Relaxed point defects in Li2Sn2Se3 (P21/c)

Each is one defect in a periodic cell, named by the atoms that it adds and removes. Nearby atoms may have rearranged, and its site needn't be the most stable one. Unless it was free, the lattice is the bulk crystal's, which may come from another functional.

One Se vacancy (Li16Se23Sn16, charge +2), loosely relaxed in r2SCAN+rVV10:
55
Lattice="8.0152 0 7.6451 0 11.0843 0 -10.4464 0 5.434" pbc="T T T"
Li -1.71 8.339 1.056
Li 0.111 10.953 1.539
Li -0.917 5.426 1.704
Sn -2.884 1.74 1.751
Li 0.902 2.987 2.053
Se -4.038 6.981 2.495
Se -2.174 10.413 2.746
Se -0.024 7.455 3.135
Se -1.485 3.529 3.314
Sn 3.551 1.44 3.688
Se 0.989 0.558 3.827
Se 2.645 3.976 3.87
Sn -5.717 1.338 3.984
Li -2.267 8.237 4.494
Sn 1.575 9.135 4.659
Li -1.418 0.122 5.044
Li -0.385 5.756 5.014
Sn -5.286 6.956 5.001
Li 0.5 2.824 5.102
Se -9.88 9.112 5.249
Sn -3.316 3.466 5.28
Se -4.461 9.406 5.754
Se -9.003 5.072 5.891
Sn 3.86 7.123 5.928
Se -2.808 6.002 6.027
Sn 5.723 3.53 6.112
Se -7.249 1.655 6.295
Se -0.498 9.086 6.361
Se -1.441 1.977 6.776
Sn -6.567 4.28 6.853
Sn -8.39 7.491 6.88
Se 4.649 9.514 6.931
Se 6.182 6.033 7.06
Se 0.738 4.929 7.311
Li -2.877 8.313 7.668
Se 7.282 1.962 7.794
Sn 1.001 7.546 8.046
Sn -5.799 9.567 8.116
Sn -3.761 1.958 8.23
Li -1.009 10.866 8.167
Li -1.759 5.352 8.253
Sn 3.147 4.551 8.822
Li -0.065 2.945 8.963
Se -5.138 7.179 9.063
Se -3.39 10.57 9.19
Sn 3.376 9.547 9.314
Se -1.192 7.527 9.624
Se -2.458 3.573 9.992
Se -0.087 0.519 10.443
Se 1.604 3.884 10.892
Li -3.62 8.326 10.934
Li -1.923 5.777 11.322
Sn 0.315 9.065 11.313
Li -2.569 0.172 11.49
Li -0.813 2.768 11.976

One Se vacancy (Li16Se23Sn16, charge -2), loosely relaxed in r2SCAN+rVV10:
55
Lattice="8.0152 0 7.6451 0 11.0843 0 -10.4464 0 5.434" pbc="T T T"
Se -0.471 1.853 0.248
Li -1.924 7.869 1.16
Li -0.53 5.132 1.53
Li 0.075 10.714 1.585
Sn -2.68 1.807 1.798
Li 1.288 2.818 1.971
Se -4.054 7.063 2.594
Se -2.137 10.489 2.835
Se -0.248 7.112 2.965
Se -1.146 3.36 3.453
Sn -5.773 1.481 3.69
Se 2.727 3.545 4.024
Sn 1.639 10.2 4.052
Li -2.085 8.097 4.358
Li -0.367 5.543 4.797
Sn -3.331 3.635 5.041
Sn -5.227 6.997 5.023
Sn 3.535 1.117 5.212
Se -9.929 8.999 5.178
Li -2.328 10.913 5.334
Li 0.594 2.674 5.396
Sn 3.137 8.071 5.436
Se -4.44 9.488 5.759
Se -8.562 5.045 5.998
Se -2.736 6.089 6.04
Se -6.991 1.637 6.101
Se -0.316 9.33 6.079
Sn 5.84 3.609 6.252
Se -1.959 1.975 6.711
Se 0.508 5.047 7.095
Se 6.323 5.993 7.103
Se 4.688 9.511 7.103
Sn -6.313 4.038 7.177
Sn -8.477 7.784 7.224
Se 1.936 1.572 7.36
Li -2.837 8.446 7.632
Sn 1.077 7.655 7.758
Li -0.715 11.003 7.975
Sn 2.865 4.015 8.121
Sn -5.788 9.813 8.12
Li -1.791 5.399 8.305
Sn -3.988 1.998 8.516
Li -0.125 2.869 8.719
Se -5.369 7.352 9.097
Se -3.345 10.561 9.231
Se -1.206 7.577 9.516
Sn 3.379 9.579 9.484
Se -2.374 3.614 10.032
Se -0.167 0.455 10.408
Se 1.531 3.92 10.491
Li -3.831 8.157 11.049
Sn 0.282 8.998 11.266
Li -1.779 5.891 11.542
Li -2.516 0.088 11.565
Li -0.63 2.875 12.007

One Se vacancy (Li16Se23Sn16, charge +1, atomic moments summing to 0.5 μB), loosely relaxed in r2SCAN+rVV10:
55
Lattice="8.0152 0 7.6451 0 11.0843 0 -10.4464 0 5.434" pbc="T T T"
Li -1.678 8.375 1.124
Li 0.058 10.947 1.561
Sn -2.96 1.83 1.697
Li -0.924 5.474 1.749
Li 0.897 2.98 2.052
Se -3.769 7.071 2.66
Se -2.235 10.473 2.75
Se 0.058 7.497 3.142
Se -1.502 3.541 3.311
Sn 3.522 1.439 3.685
Se 0.956 0.564 3.838
Sn -5.717 1.408 3.927
Se 2.637 3.974 3.855
Li -2.236 8.287 4.491
Sn 1.579 9.151 4.761
Li -1.457 0.074 5.034
Li -0.466 5.76 4.96
Sn -5.228 6.967 4.995
Li 0.432 2.852 5.098
Se -9.84 9.128 5.237
Sn -3.352 3.48 5.272
Se -4.478 9.42 5.83
Se -8.996 5.087 5.908
Sn 3.875 7.066 5.995
Sn 5.722 3.557 6.134
Se -2.832 5.995 6.062
Se -7.253 1.68 6.267
Se -0.532 9.096 6.377
Se -1.55 1.905 6.742
Sn -6.558 4.296 6.859
Sn -8.338 7.517 6.868
Se 4.655 9.458 6.975
Se 0.506 4.753 7.094
Se 6.26 6.044 7.073
Li -2.853 8.308 7.703
Se 7.28 1.972 7.793
Sn 1.107 7.24 7.96
Li -1.783 5.315 8.243
Sn -5.823 9.54 8.17
Li -1.048 10.832 8.17
Sn -3.796 1.936 8.26
Sn 3.066 4.806 8.704
Li -0.057 2.928 8.903
Se -5.132 7.151 9.103
Se -3.411 10.553 9.251
Sn 3.399 9.464 9.373
Se -1.102 7.477 9.602
Se -2.454 3.559 9.98
Se -0.083 0.532 10.41
Se 1.587 3.922 10.805
Li -3.6 8.304 10.968
Li -1.86 5.76 11.303
Sn 0.374 9.066 11.257
Li -2.508 0.191 11.501
Li -0.792 2.807 11.95

One Se vacancy (Li16Se23Sn16, charge -1, atomic moments summing to 0.6 μB), loosely relaxed in r2SCAN+rVV10:
55
Lattice="8.0152 0 7.6451 0 11.0843 0 -10.4464 0 5.434" pbc="T T T"
Se -0.468 1.831 0.253
Li -1.867 7.934 1.168
Li -0.533 5.236 1.618
Li 0.063 10.668 1.595
Sn -2.678 1.845 1.819
Li 1.243 2.808 1.985
Se -3.986 7.087 2.596
Se -2.142 10.529 2.849
Se -0.07 7.295 3.003
Se -1.146 3.436 3.452
Sn -5.764 1.49 3.698
Se 2.693 3.57 4.008
Sn 1.604 10.06 4.178
Li -2.133 8.122 4.34
Li -0.374 5.641 4.793
Sn -3.337 3.664 5.033
Sn -5.209 7.014 5
Sn 3.457 1.207 5.131
Se -9.89 8.958 5.166
Li -2.342 10.917 5.351
Li 0.504 2.795 5.47
Sn 3.18 7.947 5.488
Se -4.46 9.499 5.77
Se -8.58 5.016 5.99
Se -2.742 6.108 6.026
Se -7.014 1.642 6.101
Se -0.333 9.313 6.142
Sn 5.871 3.541 6.302
Se -1.957 1.987 6.701
Sn -8.339 7.556 6.997
Se 0.464 5.036 7.098
Se 6.332 5.939 7.145
Se 4.704 9.495 7.084
Sn -6.266 3.993 7.179
Se 1.936 1.569 7.315
Li -2.824 8.484 7.624
Sn 1.053 7.619 7.814
Li -0.658 11.051 7.964
Sn 2.835 4.026 8.109
Sn -5.821 9.762 8.142
Li -1.849 5.403 8.301
Sn -3.978 1.982 8.482
Li -0.144 2.889 8.728
Se -5.349 7.312 9.106
Se -3.373 10.569 9.233
Se -1.21 7.573 9.507
Sn 3.394 9.582 9.453
Se -2.417 3.603 10.034
Se -0.169 0.481 10.399
Se 1.52 3.924 10.488
Li -3.835 8.132 11.066
Sn 0.308 9.024 11.217
Li -1.798 5.864 11.502
Li -2.514 0.057 11.557
Li -0.653 2.788 11.95

One Li vacancy (Li15Se24Sn16, charge -1), relaxed in r2SCAN+rVV10:
55
Lattice="8.0152 0 7.6451 0 11.0843 0 -10.4464 0 5.434" pbc="T T T"
Li -1.758 8.327 1.297
Li 0.111 10.877 1.566
Li -0.607 5.416 1.735
Sn -2.729 1.977 1.808
Li 1.153 2.797 2.125
Se -3.914 7.138 2.437
Se -2.23 10.619 2.761
Se 0.126 7.571 3.051
Se -1.223 3.621 3.425
Sn -5.782 1.483 3.703
Se 0.998 0.527 3.802
Se 2.753 3.894 3.964
Sn 3.394 1.425 4.801
Sn -5.172 7.027 4.816
Sn 1.527 9.176 4.752
Li -0.69 6.016 4.896
Sn -3.389 3.551 5.049
Se -9.773 9.098 5.238
Li -2.372 10.67 5.294
Li 0.374 2.602 5.359
Se -4.577 9.436 5.874
Se -8.74 5.024 5.965
Se -7.101 1.623 6.086
Se -2.938 5.964 6.053
Sn 3.966 7.073 6.098
Sn 5.868 3.559 6.191
Se -0.584 9.004 6.371
Se -1.942 1.808 6.622
Sn -8.198 7.51 6.863
Sn -6.339 4.025 7.046
Se 0.418 4.978 7.004
Se 4.806 9.467 6.978
Se 6.387 6.015 7.125
Se 2.061 1.576 7.191
Li -2.955 8.276 7.663
Se 7.446 1.963 7.813
Sn 0.959 7.438 7.985
Li -0.935 10.887 8.03
Sn 2.837 4.001 8.056
Li -1.861 5.354 8.251
Sn -5.87 9.595 8.256
Sn -3.986 1.919 8.365
Li -0.095 2.78 8.602
Se -5.157 7.162 9.145
Se -3.401 10.533 9.239
Sn 3.431 9.634 9.329
Se -1.198 7.47 9.657
Se -2.417 3.549 9.944
Se -0.206 0.518 10.334
Se 1.509 3.906 10.449
Li -3.538 8.255 10.986
Sn 0.371 9.125 11.23
Li -1.738 5.688 11.382
Li -2.521 0.137 11.519
Li -0.669 2.757 11.912

One Sn vacancy (Li16Se24Sn15, charge -2), loosely relaxed in r2SCAN+rVV10:
55
Lattice="8.0152 0 7.6451 0 11.0843 0 -10.4464 0 5.434" pbc="T T T"
Li -1.687 8.316 1.174
Li 0.098 10.863 1.537
Li -0.335 5.512 1.694
Sn -2.775 1.968 1.81
Li 1.153 2.827 1.991
Se -4.014 7.155 2.556
Se -2.247 10.596 2.745
Se -0.155 7.523 3.155
Se -1.233 3.627 3.373
Sn -5.773 1.424 3.742
Se 1.002 0.482 3.78
Se 2.71 3.881 3.948
Li -2.287 8.199 4.4
Sn 1.49 8.975 4.552
Sn 3.404 1.45 4.804
Li -0.619 5.774 4.851
Sn -5.359 7.025 4.931
Li -1.293 0.149 5.002
Sn -3.37 3.588 5.059
Se -9.977 9.156 5.233
Li 0.522 2.792 5.31
Se -4.489 9.422 5.824
Se -8.703 4.905 5.893
Se -2.906 6.03 6.045
Sn 3.936 7.067 6.034
Se -6.983 1.543 6.165
Sn 5.866 3.602 6.17
Se -0.567 9.154 6.411
Se -1.812 1.993 6.704
Sn -6.451 4.136 6.958
Se 4.672 9.455 6.999
Se 0.459 5.072 7.077
Se 6.362 6.031 7.128
Se 2.074 1.637 7.179
Li -2.92 8.343 7.688
Se 7.338 1.933 7.779
Sn 0.959 7.557 8.023
Sn 2.877 4.031 8.111
Li -1.102 10.941 8.135
Sn -5.868 9.606 8.16
Li -1.863 5.383 8.275
Sn -3.98 2.038 8.352
Li -0.063 2.798 8.677
Se -5.162 7.204 9.107
Se -3.493 10.603 9.221
Sn 3.341 9.616 9.361
Se -1.185 7.506 9.666
Se -2.398 3.589 9.988
Se -0.189 0.491 10.403
Se 1.562 3.876 10.485
Li -3.568 8.329 10.992
Li -2.564 0.094 11.54
Li -1.7 5.762 11.47
Sn 0.216 9.068 11.489
Li -0.665 2.796 12.032

One interstitial Se atom (Li16Se25Sn16, charge -2), loosely relaxed in r2SCAN+rVV10:
57
Lattice="8.0152 0 7.6451 0 11.0843 0 -10.4464 0 5.434" pbc="T T T"
Li -1.712 8.399 1.085
Li 0.091 10.983 1.54
Li -0.661 5.485 1.735
Sn -2.807 2.023 1.804
Li 1.193 2.934 2.135
Se -3.982 7.136 2.422
Se -2.228 10.64 2.723
Se -0.385 7.59 3.209
Se -1.276 3.624 3.463
Se 1.011 0.453 3.819
Sn -5.628 1.578 3.906
Se 2.738 3.882 4.086
Li -2.529 8.266 4.413
Sn -5.205 5.986 4.548
Sn 1.375 8.994 4.686
Sn 3.457 1.37 4.817
Li -0.653 5.777 4.853
Li -1.605 0.158 5.178
Li 0.57 2.686 5.33
Se -9.778 9.18 5.25
Sn -3.187 3.613 5.362
Se -6.052 8.31 5.582
Se -7.126 1.953 6.136
Sn 5.958 3.555 6.095
Se -8.683 5.277 6.121
Se -2.815 6.186 6.115
Sn 3.929 7.114 6.071
Se -4.134 10.826 6.072
Se -0.646 9.189 6.528
Se -1.461 2.115 6.872
Se 0.509 5.135 6.977
Se 4.673 9.539 6.989
Se 6.348 6.06 7.109
Sn -8.298 7.762 7.098
Se 2.181 1.589 7.201
Sn -6.286 4.261 7.227
Se 7.459 2.095 7.932
Sn 2.895 4.095 7.93
Li -2.869 8.355 7.884
Sn -3.933 1.642 8.007
Sn 0.848 7.533 8.133
Li -1.806 5.249 8.248
Sn -5.763 9.782 8.166
Li -1.018 11.011 8.264
Li -0.015 2.792 8.803
Se -5.218 7.271 9.125
Sn 3.347 9.67 9.364
Se -3.308 10.569 9.488
Se -1.375 7.285 9.643
Se -2.33 3.602 10.061
Se 1.569 3.988 10.299
Se -0.054 0.714 10.505
Li -3.498 8.255 10.992
Sn 0.355 9.123 11.08
Li -1.775 5.655 11.462
Li -2.348 0.34 11.625
Li -0.604 2.931 11.894

One interstitial Se atom (Li16Se25Sn16, charge -1, atomic moments summing to 0.6 μB), loosely relaxed in r2SCAN+rVV10:
57
Lattice="8.0152 0 7.6451 0 11.0843 0 -10.4464 0 5.434" pbc="T T T"
Se -0.525 2.124 0.367
Li -1.674 8.398 1.06
Li -0.51 5.419 1.737
Li 0.072 10.929 1.651
Sn -2.767 2.02 1.853
Li 1.217 2.819 2.224
Se -3.819 7.136 2.22
Se -2.284 10.584 2.755
Se 0.053 7.61 3.106
Se -1.265 3.632 3.504
Se 1.018 0.493 3.92
Sn -5.682 1.283 4.025
Se 2.71 3.954 4.058
Li -2.326 8.247 4.196
Sn -5.427 6.584 4.302
Se -5.878 9.413 4.67
Li -0.582 5.806 4.846
Sn 3.462 1.503 4.931
Sn 1.511 9.097 4.882
Li -1.398 0.184 5.083
Sn -3.408 3.601 5.164
Se -9.803 9.188 5.23
Li 0.508 2.732 5.43
Se -3.006 6.23 5.832
Se -8.561 5.266 6.035
Se -7.167 1.759 6.231
Sn 5.946 3.536 6.198
Sn 3.954 6.974 6.173
Se -0.666 9.127 6.477
Se -4.237 10.263 6.654
Se -1.738 2.078 6.809
Se 4.717 9.47 6.847
Sn -8.126 7.823 6.896
Se 0.456 5.036 7.035
Sn -6.28 4.107 7.204
Se 6.419 6.024 7.163
Se 2.141 1.652 7.286
Li -3.073 8.184 7.776
Li -2.058 5.095 8.04
Sn 2.924 4.104 8.07
Sn 0.697 7.463 8.212
Li -1.063 11.027 8.187
Sn -3.995 1.596 8.263
Li 0.018 2.944 8.695
Sn -5.742 9.732 8.924
Se -5.267 7.105 9.158
Sn 3.319 9.626 9.265
Se -1.566 7.07 9.512
Se -3.186 10.567 9.743
Se -2.44 3.508 10.019
Se -0.032 0.908 10.399
Se 1.796 4.022 10.546
Sn -0.022 9.309 10.8
Li -3.507 8.142 11.025
Li -1.785 5.58 11.425
Li -2.191 0.468 11.759
Li -0.445 3.034 11.944

One interstitial Li atom (Li17Se24Sn16, charge +1), relaxed in r2SCAN+rVV10:
57
Lattice="8.0152 0 7.6451 0 11.0843 0 -10.4464 0 5.434" pbc="T T T"
Li -1.63 8.462 1.151
Li 0.35 11.029 1.486
Sn -2.755 1.964 1.835
Li -0.855 5.475 1.767
Li 1.009 2.89 2.137
Se -3.879 7.18 2.556
Se -2.115 10.608 2.735
Se 0.053 7.547 3.11
Se -1.218 3.632 3.445
Sn -5.906 1.406 3.668
Se 1.085 0.569 3.829
Se 2.787 3.952 3.872
Li -2.407 8.403 4.416
Sn 1.572 9.165 4.731
Sn 3.497 1.543 4.843
Sn -5.343 7.021 4.833
Li -0.603 5.793 4.884
Li -1.203 0.212 4.985
Sn -3.374 3.476 5.061
Se -9.757 9.11 5.256
Li 0.599 2.834 5.351
Se -4.559 9.404 5.816
Se -8.932 4.99 5.922
Se -7.298 1.509 6.031
Se -3.006 5.93 6.13
Sn 5.723 3.648 6.233
Sn 3.951 7.13 6.189
Se -0.632 9.077 6.321
Se -1.767 1.982 6.712
Sn -6.583 3.916 6.802
Sn -8.277 7.424 6.883
Se 0.628 5.102 7.001
Se 4.769 9.55 6.995
Se 6.376 6.107 7.114
Se 2.175 1.701 7.22
Se 7.327 2.004 7.747
Li -2.971 8.338 7.691
Sn 0.981 7.585 7.972
Li -1.197 10.875 8.033
Sn -5.947 9.632 8.134
Sn -4.054 1.833 8.178
Li -4.382 5.184 8.243
Li -1.52 5.346 8.205
Sn 2.913 4.074 8.261
Li 0.023 2.684 8.569
Se -5.204 7.283 9.213
Se -3.515 10.538 9.201
Sn 3.445 9.682 9.376
Se -1.222 7.493 9.601
Se -2.755 3.689 9.784
Se -0.326 0.515 10.274
Se 1.4 3.895 10.537
Li -3.53 8.263 10.992
Sn 0.324 9.143 11.187
Li -1.777 5.69 11.303
Li -2.744 0.106 11.523
Li -0.829 2.684 11.834

One interstitial Sn atom (Li16Se24Sn17, charge +4), loosely relaxed in r2SCAN+rVV10:
57
Lattice="8.0152 0 7.6451 0 11.0843 0 -10.4464 0 5.434" pbc="T T T"
Li -1.915 8.326 1.081
Li -0.68 5.328 1.636
Li 0.119 11.081 1.585
Sn -2.709 2.039 1.803
Li 1.244 2.967 2.146
Se -4.204 7.251 2.571
Se -2.309 10.592 2.551
Se -0.272 7.506 3.047
Se -1.122 3.541 3.491
Sn -5.757 1.455 3.666
Se 1.065 0.425 3.918
Se 2.95 3.731 4.053
Li -2.478 8.271 4.368
Sn -5.704 7.904 4.549
Sn 1.414 8.985 4.703
Li -0.553 5.701 4.835
Li -1.377 0.073 4.894
Sn -3.276 3.46 5.026
Sn 3.479 1.195 5.119
Li 0.637 2.687 5.412
Se -4.452 9.739 5.83
Sn 3.784 6.867 5.925
Se -7.228 1.453 6.05
Se -2.99 5.914 6.045
Se -8.593 5.272 6.054
Sn 5.791 3.562 6.259
Se -0.694 8.994 6.349
Sn -5.706 5.809 6.512
Se -1.725 1.91 6.716
Se 4.519 9.349 6.733
Se 6.265 6.085 7.026
Sn -8.564 7.758 6.977
Se 0.452 4.983 7.07
Se 2.129 1.585 7.415
Sn -5.98 3.124 7.495
Li -2.97 8.303 7.599
Se 7.51 2.165 7.892
Sn 0.931 7.459 7.949
Li -0.715 10.924 7.969
Sn 2.871 4.069 8.243
Li -1.87 5.238 8.172
Sn -5.939 9.776 8.151
Sn -3.604 1.821 8.44
Li -0.024 2.895 8.684
Se -5.288 7.15 8.812
Sn 3.264 9.75 9.115
Se -3.406 10.491 9.263
Se -1.234 7.486 9.643
Se -2.478 3.565 9.996
Se -0.244 0.547 10.371
Se 1.549 3.952 10.628
Li -3.67 8.296 11.04
Sn -0.061 9.209 11.187
Li -1.757 5.838 11.525
Li -2.681 0.354 11.561
Li -0.613 2.951 11.998
Se -2.02 9.241 12.86

One interstitial Sn atom (Li16Se24Sn17, charge +2), relaxed in r2SCAN+rVV10:
57
Lattice="8.0152 0 7.6451 0 11.0843 0 -10.4464 0 5.434" pbc="T T T"
Li -1.737 8.392 1.129
Li -0.008 10.913 1.59
Li -0.609 5.289 1.729
Sn -2.828 1.973 1.818
Li 1.142 2.763 2.16
Se -2.391 10.514 2.713
Se -0.17 7.518 3.114
Se -1.31 3.552 3.469
Sn -6.251 6.44 3.592
Se 0.937 0.519 3.811
Sn -5.703 1.565 3.913
Sn -7.411 9.483 3.86
Se 2.68 3.907 4.068
Li -2.647 8.379 4.572
Sn 1.391 9.131 4.728
Li -0.413 5.654 4.77
Li -1.446 0.219 4.946
Sn 3.356 1.421 4.9
Sn -3.414 3.696 5.142
Se -9.678 9.147 5.321
Li 0.445 2.703 5.385
Se -8.661 5.02 6.021
Se -2.729 6.121 6.063
Se -4.736 9.402 6.109
Se -7.134 1.601 6.191
Sn 5.919 3.635 6.188
Sn 4.079 6.989 6.287
Se -0.8 9.22 6.353
Sn -5.302 6.823 6.564
Se -1.957 2.017 6.704
Se 4.791 9.533 6.844
Se 0.52 5.064 7.029
Sn -8.389 7.487 7.052
Se 6.505 6.078 7.181
Se 2.017 1.579 7.273
Sn -6.3 3.898 7.269
Sn 1.084 7.626 7.694
Li -2.838 8.582 7.79
Se 7.376 2.017 7.88
Sn 2.927 4.027 7.927
Li -0.904 11.022 8.113
Li -1.744 5.504 8.317
Sn -3.932 1.99 8.5
Li -0.155 2.861 8.543
Sn -5.76 9.731 8.643
Sn 3.273 9.743 9.068
Se -4.859 7.204 9.298
Se -3.259 10.592 9.41
Se 3.782 7.052 9.627
Se -0.608 7.486 9.823
Se -2.353 3.668 9.996
Se -0.152 0.722 10.422
Se 1.521 3.902 10.355
Li -3.352 8.374 11.118
Li -1.7 5.735 11.451
Li -2.448 0.228 11.642
Li -0.736 2.781 12.018

One interstitial Sn atom (Li16Se24Sn17, charge +3, atomic moments summing to 0.7 μB), loosely relaxed in r2SCAN+rVV10:
57
Lattice="8.0152 0 7.6451 0 11.0843 0 -10.4464 0 5.434" pbc="T T T"
Li -1.894 8.35 1.118
Li -0.661 5.31 1.644
Li 0.108 11.04 1.572
Sn -2.741 2.042 1.814
Li 1.21 2.925 2.102
Se -4.141 7.277 2.545
Se -2.309 10.611 2.593
Se -0.235 7.514 3.042
Se -1.147 3.537 3.494
Sn -5.828 1.471 3.627
Se 1.051 0.427 3.896
Se 2.902 3.718 4.01
Li -2.481 8.238 4.418
Sn -5.703 7.854 4.535
Sn 1.45 8.987 4.66
Li -0.567 5.705 4.821
Li -1.4 0.085 4.923
Sn -3.331 3.481 5.029
Sn 3.456 1.22 5.084
Se -9.952 9.203 5.22
Li 0.607 2.683 5.398
Se -4.435 9.692 5.864
Se -7.277 1.428 6.007
Se -8.728 5.145 5.992
Sn 3.816 6.925 5.992
Se -2.98 5.941 6.051
Sn 5.764 3.601 6.238
Se -0.637 9.015 6.346
Se -1.787 1.934 6.724
Sn -5.67 5.877 6.662
Se 4.565 9.409 6.773
Sn -8.519 7.601 6.921
Se 0.46 4.989 7.035
Se 6.254 6.1 7.09
Se 2.091 1.587 7.388
Sn -6.012 3.112 7.442
Li -2.879 8.321 7.638
Se 7.43 2.114 7.855
Li -0.613 10.998 7.909
Sn 0.962 7.45 7.952
Sn 2.861 4.061 8.22
Li -1.849 5.261 8.157
Sn -5.872 9.731 8.208
Sn -3.669 1.786 8.485
Li -0.057 2.92 8.668
Se -5.129 7.181 8.998
Sn 3.28 9.764 9.142
Se -3.365 10.436 9.288
Se -1.18 7.466 9.644
Se -2.52 3.612 9.975
Se -0.323 0.629 10.323
Se 1.524 3.973 10.585
Li -3.634 8.296 11.066
Sn 0.004 9.27 11.133
Li -1.802 5.841 11.51
Li -2.699 0.286 11.577
Li -0.67 2.976 11.959

One interstitial Sn atom (Li16Se24Sn17, charge +1, atomic moments summing to 0.6 μB), relaxed in r2SCAN+rVV10:
57
Lattice="8.0152 0 7.6451 0 11.0843 0 -10.4464 0 5.434" pbc="T T T"
Li -1.619 8.452 1.137
Li 0.157 10.995 1.589
Li -0.701 5.41 1.722
Sn -2.761 1.957 1.842
Li 1.097 2.852 2.185
Se -3.699 7.125 2.375
Se -2.193 10.565 2.767
Se 0.025 7.544 3.175
Sn -6.082 6.423 3.32
Se -1.261 3.612 3.463
Se 0.984 0.536 3.865
Sn -5.725 1.326 3.959
Se 2.68 3.969 4.066
Li -2.516 8.248 4.507
Li -0.274 5.661 4.828
Sn 3.407 1.471 4.856
Sn 1.493 9.159 4.856
Li -1.356 0.14 5.048
Sn -3.364 3.634 5.137
Se -9.795 9.181 5.323
Li 0.468 2.675 5.408
Se -4.701 9.37 5.949
Se -8.737 5.066 5.996
Se -2.712 6.057 6.101
Se -7.162 1.616 6.237
Sn 5.908 3.663 6.182
Sn -5.311 6.78 6.198
Sn 3.968 7.151 6.235
Se -0.659 9.149 6.431
Se -1.864 1.992 6.725
Se 4.79 9.609 6.95
Sn -8.322 7.552 6.963
Se 0.512 5.032 7.144
Se 6.421 6.114 7.116
Se 2.1 1.579 7.24
Sn -6.38 3.992 7.196
Li -2.916 8.549 7.782
Se 7.395 2.049 7.864
Sn 2.951 3.982 7.977
Sn 0.952 7.488 8.141
Li -1.048 10.974 8.144
Li -1.813 5.451 8.347
Sn -3.94 2.082 8.437
Sn -5.891 9.766 8.397
Li -0.076 2.812 8.604
Se -5.167 7.29 9.228
Sn 3.447 9.64 9.299
Se -3.429 10.688 9.322
Se -1.331 7.64 9.661
Se -2.329 3.631 10.024
Se -0.172 0.631 10.422
Se 1.666 3.75 10.438
Li -3.524 8.358 11.03
Sn 0.314 9.208 11.266
Li -1.748 5.823 11.413
Li -2.544 0.235 11.59
Li -0.689 2.789 12.015

Se in place of one Li atom (Li15Se25Sn16, charge +1), loosely relaxed in r2SCAN+rVV10:
56
Lattice="8.0152 0 7.6451 0 11.0843 0 -10.4464 0 5.434" pbc="T T T"
Li -1.476 8.637 1.05
Li 1.031 0.537 1.308
Sn -2.877 1.834 1.734
Li -1.951 5.688 2.049
Se 1.066 4.021 2.389
Se -4.015 7.128 2.528
Se -2.183 10.517 2.68
Se -0.01 7.475 3.052
Se -1.537 3.51 3.42
Sn -5.799 1.366 3.649
Se 0.971 0.487 3.85
Se 2.911 3.878 4.002
Li -2.382 8.254 4.378
Sn 1.465 9.069 4.723
Li -0.466 5.641 4.78
Sn 3.373 1.171 4.935
Sn -5.298 6.99 4.932
Li -1.444 0.069 5.001
Sn -3.512 3.464 5.186
Se -9.667 9.292 5.33
Li 0.456 2.583 5.493
Se -8.325 5.098 5.847
Se -4.505 9.39 5.839
Se -2.886 5.961 5.947
Se -7.086 1.501 6.051
Sn 5.757 3.772 6.082
Sn 3.993 7.087 6.082
Se -0.649 9.01 6.361
Se -1.855 1.919 6.728
Se 4.751 9.518 6.913
Sn -6.043 3.724 7.009
Se 0.488 4.967 7.037
Sn -8.258 7.636 6.979
Se 6.425 6.115 7.216
Se 2.045 1.533 7.264
Se 7.122 2.048 7.617
Li -2.949 8.211 7.673
Sn 0.949 7.442 7.997
Li -1.014 10.861 8.06
Sn 2.876 3.955 8.159
Li -1.853 5.327 8.193
Sn -5.83 9.549 8.213
Sn -3.906 1.852 8.439
Li -0.076 2.763 8.679
Se -5.151 7.107 9.115
Se -3.374 10.47 9.236
Sn 3.421 9.634 9.315
Se -1.198 7.442 9.688
Se -2.453 3.593 9.954
Se -0.249 0.512 10.341
Se 1.549 3.87 10.519
Li -3.522 8.253 10.97
Sn 0.366 9.123 11.214
Li -1.822 5.672 11.405
Li -2.785 0.108 11.552
Li -0.751 2.667 11.943

Se in place of one Li atom (Li15Se25Sn16, charge -1), loosely relaxed in r2SCAN+rVV10:
56
Lattice="8.0152 0 7.6451 0 11.0843 0 -10.4464 0 5.434" pbc="T T T"
Se -0.471 2.022 0.256
Li -1.627 8.456 1.162
Li 1.24 0.329 1.318
Li -0.365 4.831 1.533
Sn -2.648 1.907 1.821
Se -4.01 7.158 2.584
Se -2.236 10.538 2.734
Se 2.205 4.457 2.793
Se -0.123 7.429 3.061
Sn -5.851 1.287 3.481
Se -1.164 3.447 3.534
Se 1.135 0.5 3.873
Li -2.41 8.264 4.421
Sn 1.464 9.004 4.642
Se 3.337 3.88 4.798
Li -0.695 5.661 4.789
Li -1.242 0.244 4.929
Sn -5.369 7.054 4.915
Sn -3.407 3.497 4.998
Sn 3.48 1.082 5.226
Se -8.84 5.255 5.343
Li 0.702 2.773 5.424
Se -9.797 9.262 5.377
Se -7.056 1.495 5.899
Se -4.561 9.43 5.887
Se -2.989 5.986 5.968
Sn 3.851 7.001 6.08
Sn -6.479 4.089 6.186
Se -0.646 9.08 6.326
Sn 5.838 3.508 6.364
Se -1.937 1.956 6.742
Sn -8.284 7.233 7.028
Se 4.605 9.45 6.989
Se 0.328 5.005 7.076
Se 6.197 6.043 7.253
Se 1.984 1.509 7.429
Li -3.012 8.312 7.676
Sn 0.867 7.485 8.002
Li -1.246 10.885 8.033
Sn 2.76 4.022 8.111
Li -2.006 5.325 8.184
Sn -4.172 1.964 8.281
Sn -5.899 9.533 8.257
Li -0.214 2.785 8.657
Se -5.135 7.152 9.208
Se -3.555 10.609 9.281
Sn 3.343 9.622 9.416
Se -1.349 7.547 9.583
Se -2.63 3.55 9.932
Se -0.324 0.44 10.258
Se 1.452 3.834 10.52
Li -2.299 5.79 11.081
Li -3.677 8.446 11.067
Sn 0.189 9.055 11.29
Li -2.641 0.172 11.598
Li -0.767 2.656 11.786
